Relaxed structures from a DFT study of Cl substituting for Mo at the coincidence interface of tetragonal MoSi2(110) with bcc Ta(110)

They can include metastable forms and reference structures, such as a clean host or a free molecule. Learned potentials proposed many of the starting structures, and made any amorphous part.

A periodic cell (ClMo35Si72Ta56), relaxed in r2SCAN with the first 32 atoms held:
164
Lattice="-4.5389 7.8367 0 -9.0132 -7.8367 0 0 0 23.0665" pbc="T T T"
Ta -7.262 -4.161 19.727
Ta -6.916 -1.426 19.727
Ta -9.531 -0.243 19.727
Ta -9.186 2.493 19.727
Ta -10.165 -5.786 19.816
Ta -9.807 -2.971 19.803
Ta -4.37 -2.616 19.803
Ta -12.435 -1.868 19.816
Ta -1.448 -0.834 19.837
Ta -4.012 0.199 19.816
Ta -12.077 0.948 19.803
Ta -6.64 1.302 19.803
Ta -3.717 3.084 19.837
Ta -6.282 4.118 19.816
Si -9.293 -4.247 22.044
Si -4.885 -1.34 22.044
Si -11.562 -0.328 22.044
Si -7.155 2.578 22.044
Si -7.066 -5.446 22.104
Si -4.842 -4.059 22.104
Mo -7.089 -2.794 22.148
Si -9.336 -1.528 22.104
Si -7.111 -0.141 22.104
Si -2.608 -0.109 22.122
Mo -9.358 1.125 22.148
Si -2.557 2.359 22.122
Si -4.878 3.809 22.122
Si -4.826 6.277 22.122
Mo -9.31 -6.772 22.207
Mo -11.579 -2.854 22.207
Mo -4.868 1.185 22.207
Mo -7.137 5.104 22.207
Si -8.202 -6.077 1.318
Mo -10.456 -4.768 1.323
Mo -5.95 -4.751 1.292
Si -8.201 -3.462 1.296
Si -10.469 -2.158 1.315
Si -5.966 -2.12 1.296
Mo -12.725 -0.85 1.322
Mo -8.219 -0.832 1.292
Mo -3.715 -0.816 1.327
Si -10.472 0.456 1.292
Si -5.969 0.493 1.32
Si -1.449 0.475 1.33
Si -8.236 1.798 1.293
Si -3.711 1.776 1.331
Mo -5.985 3.103 1.323
Si -8.24 4.413 1.319
Si -3.717 4.394 1.328
Si -5.981 5.696 1.33
Mo -9.329 -6.711 3.582
Si -7.06 -5.394 3.567
Si -9.343 -4.102 3.57
Si -4.834 -4.102 3.571
Mo -11.594 -2.791 3.579
Mo -7.079 -2.788 3.575
Si -9.327 -1.476 3.57
Si -4.818 -1.476 3.59
Si -11.613 -0.184 3.567
Si -7.101 -0.186 3.574
Si -2.589 -0.186 3.589
Mo -9.351 1.128 3.57
Mo -4.841 1.131 3.585
Si -7.09 2.44 3.576
Si -2.567 2.438 3.578
Si -4.855 3.732 3.577
Mo -7.106 5.043 3.584
Si -4.838 6.36 3.575
Si -8.206 -6.058 5.824
Mo -10.457 -4.749 5.827
Mo -5.945 -4.748 5.836
Si -8.189 -3.432 5.832
Si -10.472 -2.141 5.829
Mo -12.724 -0.829 5.825
Mo -8.212 -0.83 5.844
Mo -3.702 -0.829 5.845
Si -10.461 0.485 5.83
Si -8.237 1.773 5.837
Si -3.716 1.766 5.845
Mo -5.971 3.088 5.845
Si -8.224 4.405 5.842
Si -3.695 4.401 5.83
Si -5.99 5.698 5.837
Si -5.955 -2.137 5.874
Si -5.947 0.477 5.851
Si -1.44 0.476 5.866
Mo -9.301 -6.717 8.08
Si -7.064 -5.423 8.099
Si -9.326 -4.105 8.082
Si -4.838 -4.083 8.098
Mo -11.577 -2.799 8.075
Mo -7.074 -2.787 8.134
Si -9.332 -1.494 8.108
Si -11.583 -0.197 8.08
Si -7.083 -0.158 8.12
Mo -9.352 1.128 8.112
Mo -4.839 1.146 8.115
Si -7.104 2.45 8.092
Si -2.576 2.427 8.069
Si -4.83 3.749 8.077
Mo -7.115 5.065 8.102
Si -4.829 6.365 8.062
Si -4.79 -1.447 8.209
Si -2.594 -0.198 8.202
Mo -10.452 -4.791 10.243
Mo -5.968 -4.781 10.323
Mo -12.662 -0.877 10.265
Mo -8.221 -0.821 10.321
Si -1.276 0.465 10.314
Mo -6.014 3.212 10.26
Si -3.682 4.405 10.332
Si -5.938 5.797 10.319
Si -8.125 -6.193 10.447
Si -8.219 -3.494 10.39
Si -10.403 -2.272 10.435
Si -6.069 -2.162 10.404
Si -10.44 0.421 10.389
Si -6.112 0.721 10.441
Si -8.257 1.842 10.358
Si -3.78 2.038 10.351
Si -8.319 4.478 10.373
Cl -3.702 -0.524 11.202
Ta -5.621 -0.623 12.648
Ta -2.598 1.16 12.61
Ta -4.837 5.057 12.647
Ta -9.029 -7.766 12.683
Ta -8.708 -4.94 12.681
Ta -11.301 -3.812 12.657
Ta -5.768 -3.381 12.749
Ta -10.947 -1.03 12.704
Ta -5.187 2.195 12.699
Ta -7.805 3.248 12.665
Ta -8.373 -2.213 12.756
Ta -2.842 -1.905 12.824
Ta -8.17 0.551 12.754
Ta -10.734 1.71 12.766
Ta -7.27 -4.193 15.087
Ta -9.849 -3.069 15.099
Ta -4.344 -2.534 15.11
Ta -6.945 -1.403 15.102
Ta -1.465 -0.845 15.095
Ta -9.553 -0.282 15.108
Ta -4.05 0.281 15.067
Ta -12.134 0.848 15.106
Ta -6.637 1.38 15.09
Ta -1.163 1.972 15.059
Ta -9.21 2.516 15.093
Ta -3.717 3.077 15.075
Ta -6.282 4.174 15.072
Ta -3.426 5.885 15.066
Ta -8.723 -5.022 17.389
Ta -5.785 -3.356 17.397
Ta -8.399 -2.238 17.399
Ta -2.885 -1.691 17.431
Ta -10.986 -1.105 17.393
Ta -5.479 -0.573 17.394
Ta -0.028 0.012 17.428
Ta -8.065 0.561 17.399
Ta -2.591 1.123 17.403
Ta -10.68 1.684 17.401
Ta -5.16 2.23 17.424
Ta -7.746 3.343 17.399
Ta -2.289 3.929 17.426
Ta -4.856 5.039 17.41

A periodic cell (ClMo35Si72Ta56), relaxed in r2SCAN with the first 32 atoms held:
164
Lattice="-4.5389 7.8367 0 -9.0132 -7.8367 0 0 0 23.0665" pbc="T T T"
Ta -7.262 -4.161 19.727
Ta -6.916 -1.426 19.727
Ta -9.531 -0.243 19.727
Ta -9.186 2.493 19.727
Ta -10.165 -5.786 19.816
Ta -9.807 -2.971 19.803
Ta -4.37 -2.616 19.803
Ta -12.435 -1.868 19.816
Ta -1.448 -0.834 19.837
Ta -4.012 0.199 19.816
Ta -12.077 0.948 19.803
Ta -6.64 1.302 19.803
Ta -3.717 3.084 19.837
Ta -6.282 4.118 19.816
Si -9.293 -4.247 22.044
Si -4.885 -1.34 22.044
Si -11.562 -0.328 22.044
Si -7.155 2.578 22.044
Si -7.066 -5.446 22.104
Si -4.842 -4.059 22.104
Mo -7.089 -2.794 22.148
Si -9.336 -1.528 22.104
Si -7.111 -0.141 22.104
Si -2.608 -0.109 22.122
Mo -9.358 1.125 22.148
Si -2.557 2.359 22.122
Si -4.878 3.809 22.122
Si -4.826 6.277 22.122
Mo -9.31 -6.772 22.207
Mo -11.579 -2.854 22.207
Mo -4.868 1.185 22.207
Mo -7.137 5.104 22.207
Si -8.19 -6.079 1.313
Mo -10.444 -4.769 1.325
Mo -5.94 -4.753 1.291
Si -8.193 -3.464 1.294
Si -10.458 -2.16 1.314
Si -5.958 -2.123 1.291
Mo -12.713 -0.851 1.324
Mo -8.21 -0.834 1.291
Mo -3.704 -0.816 1.324
Si -10.462 0.453 1.294
Si -5.96 0.491 1.316
Si -1.435 0.475 1.33
Si -8.227 1.795 1.29
Si -3.699 1.777 1.325
Mo -5.974 3.102 1.323
Si -8.23 4.41 1.315
Si -3.704 4.392 1.327
Si -5.968 5.696 1.325
Mo -9.303 -6.711 3.586
Si -7.043 -5.4 3.562
Si -9.322 -4.106 3.574
Si -4.817 -4.108 3.564
Mo -11.572 -2.793 3.584
Mo -7.064 -2.791 3.572
Si -9.308 -1.481 3.573
Si -4.8 -1.48 3.569
Si -11.593 -0.187 3.571
Si -7.084 -0.191 3.57
Si -2.562 -0.186 3.574
Mo -9.33 1.121 3.571
Mo -4.818 1.127 3.58
Si -7.07 2.437 3.565
Si -2.543 2.439 3.575
Si -4.832 3.732 3.569
Mo -7.088 5.045 3.579
Si -4.814 6.359 3.575
Mo -10.423 -4.754 5.839
Mo -5.919 -4.754 5.822
Si -8.16 -3.444 5.846
Si -10.446 -2.149 5.842
Si -5.935 -2.148 5.831
Mo -12.699 -0.83 5.837
Mo -3.666 -0.834 5.828
Si -10.437 0.478 5.835
Si -5.916 0.482 5.834
Si -1.389 0.483 5.84
Si -8.206 1.77 5.825
Si -3.682 1.773 5.827
Mo -5.94 3.091 5.821
Si -8.192 4.398 5.826
Si -3.666 4.399 5.832
Si -5.956 5.691 5.828
Si -8.169 -6.06 5.862
Mo -8.18 -0.838 5.857
Si -4.82 -4.114 8.017
Mo -9.239 -6.708 8.139
Si -9.285 -4.115 8.115
Mo -11.553 -2.805 8.088
Mo -7.03 -2.806 8.145
Si -9.301 -1.51 8.13
Si -4.784 -1.476 8.092
Si -11.547 -0.202 8.105
Si -7.043 -0.164 8.109
Si -2.529 -0.164 8.074
Mo -9.302 1.117 8.106
Mo -4.791 1.146 8.067
Si -2.537 2.445 8.086
Si -7.063 2.455 8.064
Si -4.795 3.741 8.062
Mo -7.102 5.061 8.096
Si -4.8 6.355 8.081
Si -6.967 -5.393 8.175
Mo -5.918 3.116 10.215
Mo -10.419 -4.786 10.278
Mo -12.663 -0.889 10.282
Mo -8.167 -0.845 10.314
Mo -3.677 -0.753 10.254
Si -8.002 1.672 10.29
Si -3.655 4.336 10.349
Si -8.166 -3.482 10.417
Si -5.938 -1.96 10.355
Si -10.403 0.417 10.372
Si -1.401 0.479 10.363
Si -5.894 0.595 10.422
Si -3.695 1.88 10.379
Si -5.864 5.895 10.403
Si -8.148 -6.219 10.547
Si -10.389 -2.255 10.457
Si -7.827 4.699 10.492
Cl -5.303 -4.522 11.045
Ta -8.79 -4.937 12.741
Ta -2.91 -1.712 12.731
Ta -11.052 -1.018 12.715
Ta -5.557 -0.639 12.705
Ta -0.102 0.036 12.702
Ta -8.167 0.55 12.739
Ta -2.619 1.124 12.667
Ta -10.823 1.729 12.678
Ta -5.213 2.136 12.663
Ta -7.85 3.272 12.66
Ta -2.344 3.996 12.69
Ta -4.899 4.985 12.658
Ta -8.552 -2.185 12.766
Ta -6.036 -3.272 12.894
Ta -7.342 -4.175 15.129
Ta -9.91 -3.047 15.12
Ta -4.401 -2.515 15.114
Ta -7.003 -1.359 15.1
Ta -1.496 -0.842 15.113
Ta -9.607 -0.253 15.092
Ta -4.072 0.277 15.073
Ta -12.174 0.857 15.078
Ta -6.673 1.404 15.088
Ta -1.208 1.974 15.086
Ta -9.272 2.527 15.066
Ta -3.776 3.075 15.101
Ta -6.351 4.176 15.051
Ta -3.474 5.88 15.079
Ta -8.739 -5.018 17.401
Ta -5.815 -3.35 17.407
Ta -8.431 -2.226 17.417
Ta -2.913 -1.687 17.432
Ta -11.015 -1.098 17.394
Ta -5.503 -0.566 17.399
Ta -0.046 0.016 17.433
Ta -8.086 0.571 17.39
Ta -2.617 1.123 17.411
Ta -10.697 1.687 17.395
Ta -5.187 2.23 17.427
Ta -7.773 3.353 17.385
Ta -2.315 3.933 17.438
Ta -4.886 5.037 17.407

A periodic cell (ClMo35Si72Ta56), relaxed in r2SCAN with the first 32 atoms held:
164
Lattice="-4.5389 7.8367 0 -9.0132 -7.8367 0 0 0 23.0665" pbc="T T T"
Ta -7.262 -4.161 19.727
Ta -6.916 -1.426 19.727
Ta -9.531 -0.243 19.727
Ta -9.186 2.493 19.727
Ta -10.165 -5.786 19.816
Ta -9.807 -2.971 19.803
Ta -4.37 -2.616 19.803
Ta -12.435 -1.868 19.816
Ta -1.448 -0.834 19.837
Ta -4.012 0.199 19.816
Ta -12.077 0.948 19.803
Ta -6.64 1.302 19.803
Ta -3.717 3.084 19.837
Ta -6.282 4.118 19.816
Si -9.293 -4.247 22.044
Si -4.885 -1.34 22.044
Si -11.562 -0.328 22.044
Si -7.155 2.578 22.044
Si -7.066 -5.446 22.104
Si -4.842 -4.059 22.104
Mo -7.089 -2.794 22.148
Si -9.336 -1.528 22.104
Si -7.111 -0.141 22.104
Si -2.608 -0.109 22.122
Mo -9.358 1.125 22.148
Si -2.557 2.359 22.122
Si -4.878 3.809 22.122
Si -4.826 6.277 22.122
Mo -9.31 -6.772 22.207
Mo -11.579 -2.854 22.207
Mo -4.868 1.185 22.207
Mo -7.137 5.104 22.207
Si -8.209 -6.079 1.314
Mo -10.465 -4.77 1.321
Mo -5.957 -4.756 1.282
Si -8.217 -3.468 1.277
Si -10.479 -2.161 1.316
Si -5.978 -2.124 1.284
Mo -12.734 -0.852 1.322
Mo -8.23 -0.832 1.282
Mo -3.722 -0.817 1.317
Si -10.481 0.453 1.293
Si -5.979 0.494 1.312
Si -1.455 0.475 1.324
Si -8.244 1.796 1.295
Si -3.718 1.777 1.33
Mo -5.993 3.101 1.324
Si -8.247 4.408 1.312
Si -3.726 4.392 1.328
Si -5.987 5.693 1.33
Mo -7.104 -2.797 3.526
Si -4.826 -1.476 3.537
Mo -9.343 -6.714 3.576
Si -7.082 -5.4 3.559
Si -9.354 -4.103 3.588
Si -4.845 -4.112 3.561
Mo -11.614 -2.796 3.578
Si -9.35 -1.486 3.559
Si -11.628 -0.187 3.574
Si -7.12 -0.182 3.558
Si -2.594 -0.184 3.567
Mo -9.367 1.124 3.572
Mo -4.852 1.124 3.582
Si -7.101 2.44 3.577
Si -2.579 2.441 3.578
Si -4.87 3.729 3.578
Mo -7.124 5.045 3.582
Si -4.851 6.356 3.575
Si -6.005 -2.152 5.671
Si -8.216 -6.061 5.837
Mo -5.96 -4.779 5.802
Mo -10.47 -4.747 5.835
Si -10.49 -2.137 5.833
Mo -12.752 -0.838 5.832
Mo -8.253 -0.812 5.8
Mo -3.714 -0.827 5.826
Si -10.495 0.474 5.846
Si -1.438 0.484 5.825
Si -8.252 1.775 5.837
Si -3.737 1.78 5.838
Mo -5.988 3.087 5.843
Si -3.715 4.404 5.835
Si -6.003 5.685 5.839
Si -8.188 -3.424 5.898
Si -5.988 0.454 5.856
Si -8.273 4.4 5.859
Mo -9.318 -6.711 8.093
Si -7.091 -5.353 8.138
Si -9.316 -4.093 8.102
Mo -11.59 -2.804 8.096
Cl -6.313 -2.393 8.102
Si -9.277 -1.545 8.107
Si -4.557 -1.279 8.102
Si -11.609 -0.195 8.099
Si -7.203 -0.055 8.145
Si -2.484 -0.122 8.117
Mo -9.386 1.128 8.128
Mo -4.856 1.16 8.099
Si -7.096 2.457 8.11
Si -2.575 2.459 8.087
Si -9.307 3.613 8.144
Si -4.846 3.748 8.099
Mo -7.118 5.062 8.101
Si -4.844 6.349 8.088
Mo -10.445 -4.798 10.275
Mo -12.731 -0.898 10.279
Mo -3.73 -0.752 10.312
Mo -6.015 3.141 10.289
Mo -5.986 -4.773 10.395
Si -8.188 -3.482 10.386
Si -10.428 -2.279 10.437
Mo -8.27 -0.791 10.371
Si -10.52 0.431 10.361
Si -1.411 0.405 10.403
Si -8.26 1.819 10.42
Si -3.744 1.866 10.377
Si -3.694 4.328 10.378
Si -6.023 5.76 10.379
Si -8.17 -6.205 10.457
Si -3.827 -3.273 10.462
Si -6.03 0.588 10.482
Si -6.089 -2.083 10.695
Ta -9.005 -7.741 12.688
Ta -8.636 -4.924 12.698
Ta -11.276 -3.822 12.673
Ta -2.867 -1.752 12.699
Ta -10.906 -1.017 12.687
Ta -2.566 1.146 12.666
Ta -5.123 2.193 12.691
Ta -7.741 3.264 12.699
Ta -4.842 5.057 12.661
Ta -8.329 -2.21 12.789
Ta -5.445 -0.63 12.789
Ta -7.999 0.532 12.796
Ta -10.618 1.691 12.76
Ta -5.731 -3.413 12.897
Ta -10.141 -5.856 15.066
Ta -7.248 -4.204 15.129
Ta -9.825 -3.062 15.108
Ta -12.41 -1.938 15.063
Ta -6.895 -1.398 15.138
Ta -1.425 -0.829 15.097
Ta -9.51 -0.283 15.101
Ta -3.988 0.287 15.092
Ta -12.092 0.853 15.109
Ta -6.58 1.396 15.124
Ta -9.165 2.514 15.114
Ta -3.696 3.098 15.094
Ta -6.261 4.198 15.075
Ta -4.301 -2.52 15.153
Ta -9.018 -7.821 17.434
Ta -8.701 -5.021 17.397
Ta -11.288 -3.9 17.433
Ta -5.773 -3.356 17.421
Ta -8.389 -2.232 17.411
Ta -2.865 -1.681 17.442
Ta -10.971 -1.101 17.393
Ta -5.458 -0.562 17.41
Ta -8.045 0.568 17.403
Ta -2.571 1.13 17.41
Ta -10.657 1.68 17.407
Ta -5.138 2.242 17.439
Ta -7.725 3.35 17.4
Ta -4.838 5.047 17.408

A periodic cell (ClMo35Si72Ta56), relaxed in r2SCAN with the first 32 atoms held:
164
Lattice="-4.5389 7.8367 0 -9.0132 -7.8367 0 0 0 23.0665" pbc="T T T"
Ta -7.262 -4.161 19.727
Ta -6.916 -1.426 19.727
Ta -9.531 -0.243 19.727
Ta -9.186 2.493 19.727
Ta -10.165 -5.786 19.816
Ta -9.807 -2.971 19.803
Ta -4.37 -2.616 19.803
Ta -12.435 -1.868 19.816
Ta -1.448 -0.834 19.837
Ta -4.012 0.199 19.816
Ta -12.077 0.948 19.803
Ta -6.64 1.302 19.803
Ta -3.717 3.084 19.837
Ta -6.282 4.118 19.816
Si -9.293 -4.247 22.044
Si -4.885 -1.34 22.044
Si -11.562 -0.328 22.044
Si -7.155 2.578 22.044
Si -7.066 -5.446 22.104
Si -4.842 -4.059 22.104
Mo -7.089 -2.794 22.148
Si -9.336 -1.528 22.104
Si -7.111 -0.141 22.104
Si -2.608 -0.109 22.122
Mo -9.358 1.125 22.148
Si -2.557 2.359 22.122
Si -4.878 3.809 22.122
Si -4.826 6.277 22.122
Mo -9.31 -6.772 22.207
Mo -11.579 -2.854 22.207
Mo -4.868 1.185 22.207
Mo -7.137 5.104 22.207
Si -8.206 -6.079 1.319
Mo -10.461 -4.77 1.324
Mo -5.956 -4.753 1.294
Si -8.208 -3.466 1.295
Si -10.475 -2.161 1.319
Si -5.974 -2.124 1.296
Mo -12.73 -0.852 1.325
Mo -8.226 -0.836 1.294
Mo -3.721 -0.818 1.324
Si -10.478 0.453 1.295
Si -5.976 0.49 1.318
Si -1.452 0.473 1.33
Si -8.243 1.795 1.295
Si -3.716 1.775 1.329
Mo -5.991 3.1 1.323
Si -8.246 4.409 1.318
Si -3.722 4.392 1.329
Si -5.986 5.694 1.33
Mo -9.336 -6.713 3.584
Si -7.071 -5.4 3.578
Si -9.353 -4.107 3.577
Si -4.845 -4.109 3.577
Mo -11.605 -2.795 3.583
Mo -7.092 -2.796 3.577
Si -9.34 -1.482 3.575
Si -4.832 -1.484 3.577
Si -11.623 -0.188 3.577
Si -7.114 -0.191 3.574
Si -2.596 -0.19 3.578
Mo -9.363 1.123 3.577
Mo -4.85 1.123 3.582
Si -7.102 2.435 3.576
Si -2.577 2.437 3.577
Si -4.865 3.729 3.577
Mo -7.12 5.042 3.584
Si -4.846 6.355 3.579
Si -8.219 -6.066 5.848
Mo -10.472 -4.757 5.835
Si -5.981 -2.151 5.847
Si -10.491 -2.149 5.843
Mo -12.743 -0.835 5.835
Mo -8.228 -0.839 5.848
Mo -3.719 -0.835 5.836
Si -10.477 0.476 5.848
Si -5.97 0.476 5.841
Si -1.444 0.475 5.836
Si -8.252 1.769 5.844
Si -3.733 1.77 5.835
Mo -5.986 3.083 5.832
Si -3.714 4.397 5.838
Si -6.002 5.688 5.843
Mo -5.96 -4.754 5.851
Si -8.206 -3.441 5.85
Si -8.241 4.393 5.85
Mo -9.33 -6.729 8.1
Si -7.07 -5.418 8.132
Si -9.354 -4.12 8.099
Mo -11.606 -2.81 8.09
Mo -7.097 -2.797 8.139
Si -9.353 -1.506 8.125
Si -4.849 -1.471 8.104
Si -11.612 -0.208 8.107
Si -7.112 -0.167 8.122
Si -2.587 -0.185 8.084
Mo -9.36 1.116 8.12
Mo -4.862 1.139 8.09
Si -2.598 2.431 8.079
Si -7.118 2.452 8.095
Si -4.856 3.735 8.079
Mo -7.127 5.062 8.091
Si -4.861 6.351 8.094
Si -4.844 -4.09 8.16
Mo -10.482 -4.804 10.272
Mo -12.719 -0.901 10.296
Mo -8.238 -0.827 10.337
Mo -3.743 -0.769 10.274
Mo -6.001 3.153 10.266
Si -8.217 -6.225 10.411
Ta -5.982 -4.779 10.44
Si -8.27 -3.471 10.358
Si -5.996 -2.105 10.424
Si -10.476 0.438 10.372
Si -1.449 0.405 10.352
Si -6.027 0.626 10.416
Si -8.224 1.823 10.392
Si -3.757 1.85 10.351
Si -3.704 4.315 10.364
Si -6.025 5.773 10.373
Si -10.452 -2.272 10.459
Si -8.29 4.543 10.463
Ta -8.66 -4.943 12.642
Ta -2.588 1.159 12.641
Ta -4.855 5.045 12.649
Ta -11.294 -3.785 12.67
Ta -8.386 -2.217 12.748
Ta -2.888 -1.715 12.677
Ta -10.9 -0.95 12.71
Ta -5.525 -0.606 12.678
Ta -0.093 0.037 12.668
Ta -5.149 2.176 12.67
Ta -7.687 3.289 12.694
Ta -5.671 -3.305 12.8
Ta -8.121 0.528 12.751
Cl -10.918 2.162 13.285
Ta -10.154 -5.851 15.049
Ta -12.42 -1.93 15.047
Ta -7.274 -4.131 15.142
Ta -9.832 -3.054 15.086
Ta -4.321 -2.512 15.104
Ta -6.918 -1.381 15.086
Ta -1.451 -0.824 15.095
Ta -9.508 -0.307 15.119
Ta -4.025 0.291 15.054
Ta -12.13 0.833 15.09
Ta -6.619 1.401 15.091
Ta -9.151 2.526 15.11
Ta -3.706 3.099 15.088
Ta -6.277 4.2 15.074
Ta -8.706 -5.017 17.398
Ta -11.287 -3.898 17.423
Ta -5.78 -3.347 17.418
Ta -8.4 -2.234 17.399
Ta -2.885 -1.678 17.424
Ta -10.991 -1.098 17.395
Ta -5.477 -0.56 17.392
Ta -0.019 0.019 17.435
Ta -8.05 0.576 17.407
Ta -2.581 1.135 17.401
Ta -10.662 1.684 17.39
Ta -5.146 2.238 17.434
Ta -7.726 3.356 17.41
Ta -4.847 5.047 17.397

A periodic cell (Mo36Si72Ta56), relaxed in r2SCAN with the first 32 atoms held:
164
Lattice="-4.5389 7.8367 0 -9.0132 -7.8367 0 0 0 23.0665" pbc="T T T"
Ta -7.262 -4.161 19.727
Ta -6.916 -1.426 19.727
Ta -9.531 -0.243 19.727
Ta -9.186 2.493 19.727
Ta -10.165 -5.786 19.816
Ta -9.807 -2.971 19.803
Ta -4.37 -2.616 19.803
Ta -12.435 -1.868 19.816
Ta -1.448 -0.834 19.837
Ta -4.012 0.199 19.816
Ta -12.077 0.948 19.803
Ta -6.64 1.302 19.803
Ta -3.717 3.084 19.837
Ta -6.282 4.118 19.816
Si -9.293 -4.247 22.044
Si -4.885 -1.34 22.044
Si -11.562 -0.328 22.044
Si -7.155 2.578 22.044
Si -7.066 -5.446 22.104
Si -4.842 -4.059 22.104
Mo -7.089 -2.794 22.148
Si -9.336 -1.528 22.104
Si -7.111 -0.141 22.104
Si -2.608 -0.109 22.122
Mo -9.358 1.125 22.148
Si -2.557 2.359 22.122
Si -4.878 3.809 22.122
Si -4.826 6.277 22.122
Mo -9.31 -6.772 22.207
Mo -11.579 -2.854 22.207
Mo -4.868 1.185 22.207
Mo -7.137 5.104 22.207
Si -8.202 -6.077 1.319
Mo -10.457 -4.769 1.325
Mo -5.952 -4.752 1.294
Si -8.205 -3.464 1.297
Si -10.471 -2.159 1.319
Si -5.97 -2.122 1.296
Mo -12.726 -0.85 1.324
Mo -8.222 -0.834 1.293
Mo -3.717 -0.817 1.324
Si -10.474 0.455 1.297
Si -5.973 0.492 1.319
Si -1.449 0.475 1.331
Si -8.239 1.796 1.296
Si -3.712 1.776 1.33
Mo -5.986 3.102 1.324
Si -8.242 4.41 1.319
Si -3.718 4.393 1.331
Si -5.981 5.695 1.331
Mo -9.329 -6.711 3.584
Si -7.064 -5.397 3.578
Si -9.346 -4.104 3.579
Si -4.838 -4.107 3.577
Mo -11.597 -2.792 3.584
Mo -7.085 -2.792 3.577
Si -9.333 -1.479 3.577
Si -4.825 -1.481 3.577
Si -11.615 -0.186 3.578
Si -7.108 -0.188 3.577
Si -2.588 -0.187 3.579
Mo -9.355 1.126 3.577
Mo -4.842 1.126 3.583
Si -7.094 2.438 3.578
Si -2.569 2.44 3.579
Si -4.857 3.731 3.579
Mo -7.111 5.045 3.583
Si -4.838 6.358 3.58
Si -8.209 -6.063 5.848
Mo -10.462 -4.75 5.836
Mo -5.949 -4.752 5.848
Si -10.479 -2.144 5.847
Si -5.971 -2.147 5.848
Mo -12.73 -0.833 5.837
Mo -8.218 -0.833 5.85
Mo -3.707 -0.832 5.834
Si -10.466 0.48 5.849
Si -5.957 0.479 5.844
Si -1.434 0.481 5.841
Si -3.72 1.773 5.839
Mo -5.974 3.086 5.833
Si -8.227 4.398 5.846
Si -3.701 4.4 5.841
Si -5.989 5.692 5.84
Si -8.196 -3.437 5.852
Si -8.241 1.771 5.851
Mo -9.327 -6.73 8.091
Si -7.068 -5.427 8.129
Si -9.335 -4.12 8.105
Si -4.826 -4.077 8.129
Mo -11.587 -2.809 8.098
Mo -7.083 -2.794 8.136
Si -9.338 -1.503 8.133
Si -4.834 -1.468 8.108
Si -11.601 -0.199 8.113
Si -7.095 -0.163 8.127
Si -2.573 -0.182 8.087
Mo -9.351 1.126 8.137
Mo -4.844 1.143 8.092
Si -2.58 2.434 8.09
Si -7.096 2.455 8.095
Si -4.838 3.74 8.083
Mo -7.109 5.065 8.087
Si -4.849 6.354 8.089
Mo -10.447 -4.812 10.286
Mo -12.714 -0.901 10.282
Mo -8.211 -0.833 10.336
Mo -3.726 -0.768 10.282
Mo -5.979 3.152 10.271
Si -8.163 -6.228 10.443
Ta -5.941 -4.771 10.409
Si -8.225 -3.47 10.377
Si -5.971 -2.104 10.428
Si -1.42 0.404 10.363
Si -6.001 0.618 10.436
Si -8.175 1.806 10.353
Si -3.738 1.854 10.367
Si -3.681 4.32 10.365
Si -8.274 4.552 10.438
Si -6.01 5.771 10.37
Si -10.43 -2.272 10.458
Si -10.45 0.435 10.461
Ta -4.848 5.041 12.649
Ta -9.045 -7.751 12.671
Ta -8.634 -4.941 12.698
Ta -11.293 -3.833 12.677
Ta -2.896 -1.761 12.673
Ta -10.963 -0.981 12.715
Ta -5.547 -0.643 12.694
Ta -2.589 1.128 12.651
Ta -5.166 2.153 12.668
Ta -7.774 3.267 12.67
Ta -5.796 -3.396 12.811
Ta -8.407 -2.194 12.764
Ta -8.175 0.57 12.755
Mo -10.722 1.719 12.833
Ta -7.285 -4.169 15.137
Ta -9.855 -3.054 15.101
Ta -4.347 -2.527 15.104
Ta -6.935 -1.385 15.094
Ta -1.461 -0.835 15.086
Ta -9.545 -0.281 15.123
Ta -4.033 0.279 15.052
Ta -12.112 0.876 15.085
Ta -6.627 1.395 15.096
Ta -1.152 1.977 15.058
Ta -9.227 2.511 15.066
Ta -3.725 3.081 15.079
Ta -6.293 4.192 15.054
Ta -3.427 5.896 15.058
Ta -8.72 -5.019 17.4
Ta -5.783 -3.352 17.409
Ta -8.405 -2.231 17.4
Ta -2.886 -1.686 17.428
Ta -10.992 -1.1 17.398
Ta -5.478 -0.564 17.386
Ta -0.02 0.018 17.42
Ta -8.06 0.569 17.404
Ta -2.589 1.124 17.397
Ta -10.672 1.688 17.402
Ta -5.157 2.236 17.425
Ta -7.746 3.349 17.381
Ta -2.29 3.934 17.426
Ta -4.857 5.043 17.397
